Relaxed point defects in AlGe (P-1)

Each is one defect in a periodic cell, named by the atoms that it adds and removes. Nearby atoms may have rearranged, and its site needn't be the most stable one. Unless it was free, the lattice is the bulk crystal's, which may come from another functional.

One interstitial O atom (Al32Ge32O), relaxed in r2SCAN with the lattice free:
65
Lattice="-2.2638 11.1319 -0.0192 -10.3405 -1.3903 -5.4604 -10.8791 -6.1368 5.345" pbc="T T T"
Ge -10.699 -1.883 -4.343
Ge -12.874 1.85 -4.332
Ge -10.746 5.6 -4.319
Al -10.728 3.144 -3.916
Al -12.775 -0.589 -3.816
Al -8.539 -0.608 -3.819
Al -12.859 6.833 -3.793
Al -14.906 3.162 -3.713
O -6.977 3.298 -2.205
Al -8.547 2.589 -1.857
Al -10.379 -0.987 -1.767
Al -16.821 2.783 -1.799
Al -12.541 2.796 -1.764
Al -10.413 6.502 -1.752
Al -16.614 -4.651 -1.746
Al -18.838 -0.872 -1.748
Al -14.595 -0.93 -1.749
Al -6.092 -0.89 -1.72
Al -14.676 6.484 -1.741
Al -6.159 6.592 -1.746
Al -3.842 2.836 -1.606
Ge -18.671 -3.316 -1.301
Ge -18.894 4.053 -1.26
Ge -14.483 -3.36 -1.207
Ge -8.241 0.259 -1.187
Ge -16.666 0.378 -1.238
Ge -12.431 0.355 -1.247
Ge -3.929 0.386 -1.169
Ge -14.646 4.058 -1.224
Ge -10.414 4.068 -1.225
Ge -12.521 7.731 -1.24
Ge -8.275 7.808 -1.206
Ge -3.995 7.826 -1.203
Ge -5.829 4.238 -1.007
Ge -19.56 -4.343 0.904
Ge -17.373 -0.512 1.013
Ge -19.542 3.197 1.046
Ge -15.223 -4.157 1.118
Ge -10.924 -4.178 1.106
Ge -13.109 -0.479 1.069
Ge -8.851 -0.485 1.147
Ge -4.61 -0.455 1.137
Ge -15.293 3.231 1.081
Ge -11.031 3.238 1.1
Ge -6.746 3.298 1.122
Ge -8.957 6.981 1.113
Ge -4.675 6.963 1.101
Al -17.418 -2.976 1.4
Al -19.458 0.758 1.528
Al -15.218 0.782 1.536
Al -13.018 -2.918 1.575
Al -10.943 0.801 1.601
Al -6.693 0.847 1.623
Al -17.389 4.522 1.553
Al -13.127 4.519 1.601
Al -8.867 4.539 1.57
Al -6.769 8.236 1.602
Al -8.813 -2.922 1.685
Al -12.773 0.437 3.648
Al -14.964 4.127 3.663
Al -10.692 4.16 3.661
Al -10.493 -3.265 3.961
Ge -12.606 -1.988 4.191
Ge -10.622 1.73 4.188
Ge -12.799 5.399 4.16
